Relaxed structures: F-43m BN(110) on F-43m GaAs(110)

8 cells of BN(110) on 3 of GaAs(110), with [001] along [1-1-2]; the film is strained by −4.2% and −4.2% in the plane and +0.9% along its normal. The learned potential PET-MAD placed the film on the substrate, for up to three pairs of terminations. DFT then relaxed up to 6 Å on each side of the interface, with the rest of the substrate held and the rest of the film rigid, and the same atoms of each slab alone.

The strained slab of F-43m BN(110) alone (88 B and 88 N atoms), relaxed in r2SCAN+rVV10:
176
Lattice="3.9949 5.6497 0 -7.9899 5.6497 0 0 0 26.88" pbc="T T F"
N -0.069 3.005 6.952
N -2.069 4.416 6.956
N -4.066 5.831 6.956
N 1.928 5.831 6.954
N -6.061 7.243 6.952
N -0.068 7.242 6.953
N -2.067 8.654 6.954
N -4.064 10.067 6.957
B 0.538 1.746 7.184
B -1.461 3.155 7.182
B -3.458 4.572 7.189
B 2.535 4.572 7.186
B -5.455 5.985 7.188
B 0.538 5.983 7.188
B -1.458 7.396 7.185
B -3.457 8.807 7.186
B 0.44 3.731 8.239
B -1.56 5.139 8.242
B -3.558 6.552 8.245
B 2.437 6.554 8.242
B -5.552 7.963 8.241
B 0.439 7.965 8.241
B -1.556 9.379 8.239
B -3.554 10.79 8.243
N -0.063 0.897 8.265
N -2.061 2.314 8.269
N -4.057 3.724 8.271
N 1.936 3.722 8.269
N -6.054 5.138 8.271
N -0.066 5.138 8.271
N -2.062 6.548 8.265
N -4.056 7.963 8.271
B 0.435 1.606 9.585
B -1.557 3.017 9.589
N -0.055 3.027 9.574
B -3.556 4.431 9.589
N -2.054 4.433 9.577
B 2.437 4.431 9.588
B -5.557 5.845 9.59
N -4.056 5.847 9.577
B 0.438 5.843 9.588
N 1.94 5.849 9.577
N -6.052 7.262 9.576
B -1.562 7.255 9.586
N -0.058 7.26 9.575
B -3.556 8.668 9.59
N -2.054 8.676 9.572
N -4.05 10.085 9.576
N -0.061 0.902 10.865
N -2.059 2.314 10.865
N -4.056 3.726 10.865
B 0.432 3.717 10.865
N 1.936 3.726 10.865
N -6.054 5.139 10.865
B -1.565 5.13 10.865
N -0.061 5.139 10.865
B -3.563 6.542 10.865
B 2.43 6.542 10.865
N -2.059 6.551 10.865
B -5.56 7.955 10.865
N -4.056 7.964 10.865
B 0.432 7.954 10.865
B -1.566 9.367 10.865
B -3.563 10.779 10.865
B 0.432 1.599 12.153
B -1.565 3.011 12.153
N -0.061 3.02 12.153
B -3.563 4.423 12.153
N -2.059 4.433 12.153
B 2.429 4.423 12.153
B -5.56 5.836 12.153
N -4.056 5.845 12.153
B 0.432 5.836 12.153
N 1.936 5.845 12.153
B -1.566 7.248 12.153
N -6.054 7.258 12.153
N -0.061 7.258 12.153
B -3.563 8.661 12.153
N -2.059 8.67 12.153
N -4.056 10.082 12.153
N -0.061 0.902 13.441
N -2.059 2.314 13.441
N -4.056 3.726 13.441
B 0.432 3.717 13.441
N 1.936 3.726 13.441
N -6.054 5.139 13.441
B -1.565 5.13 13.441
N -0.061 5.139 13.441
B -3.563 6.542 13.441
B 2.43 6.542 13.441
N -2.059 6.551 13.441
B -5.56 7.955 13.441
N -4.056 7.964 13.441
B 0.432 7.954 13.441
B -1.566 9.367 13.441
B -3.563 10.779 13.441
B 0.432 1.599 14.729
B -1.565 3.011 14.729
N -0.061 3.02 14.729
B -3.563 4.423 14.729
N -2.059 4.433 14.729
B 2.429 4.423 14.729
B -5.56 5.836 14.729
N -4.056 5.845 14.729
B 0.432 5.836 14.729
N 1.936 5.845 14.729
B -1.566 7.248 14.729
N -6.054 7.258 14.729
N -0.061 7.258 14.729
B -3.563 8.661 14.729
N -2.059 8.67 14.729
N -4.056 10.082 14.729
N -0.061 0.902 16.017
N -2.059 2.314 16.017
N -4.056 3.726 16.017
B 0.432 3.717 16.017
N 1.936 3.726 16.017
N -6.054 5.139 16.017
B -1.565 5.13 16.017
N -0.061 5.139 16.017
B -3.563 6.542 16.017
B 2.43 6.542 16.017
N -2.059 6.551 16.017
B -5.56 7.955 16.017
N -4.056 7.964 16.017
B 0.432 7.954 16.017
B -1.566 9.367 16.017
B -3.563 10.779 16.017
B 0.432 1.6 17.284
B -1.565 3.012 17.284
N -0.061 3.021 17.305
B -3.563 4.425 17.284
N -2.059 4.434 17.305
B 2.43 4.425 17.284
B -5.56 5.837 17.284
N -4.056 5.846 17.305
B 0.432 5.837 17.284
N 1.936 5.846 17.305
B -1.565 7.249 17.284
N -6.054 7.258 17.305
N -0.061 7.258 17.305
B -3.563 8.662 17.284
N -2.059 8.671 17.305
N -4.056 10.083 17.305
N -0.068 0.893 18.604
N -2.066 2.306 18.604
N -4.063 3.718 18.604
B 0.432 3.719 18.629
N 1.929 3.718 18.604
N -6.061 5.131 18.604
B -1.566 5.132 18.629
N -0.068 5.131 18.604
B -3.563 6.544 18.629
N -2.066 6.543 18.604
B 2.429 6.544 18.629
B -5.561 7.956 18.629
N -4.063 7.955 18.604
B 0.432 7.956 18.629
B -1.566 9.369 18.629
B -3.563 10.781 18.629
B 0.537 1.751 19.678
B -1.461 3.163 19.678
B -3.458 4.576 19.678
B 2.534 4.576 19.678
B -5.456 5.988 19.678
B 0.537 5.988 19.678
B -1.461 7.401 19.678
B -3.458 8.813 19.678
N -0.075 3.003 19.924
N -2.072 4.416 19.924
N -4.07 5.828 19.924
N 1.923 5.828 19.924
N -6.067 7.241 19.924
N -0.075 7.241 19.924
N -2.072 8.653 19.924
N -4.07 10.066 19.924
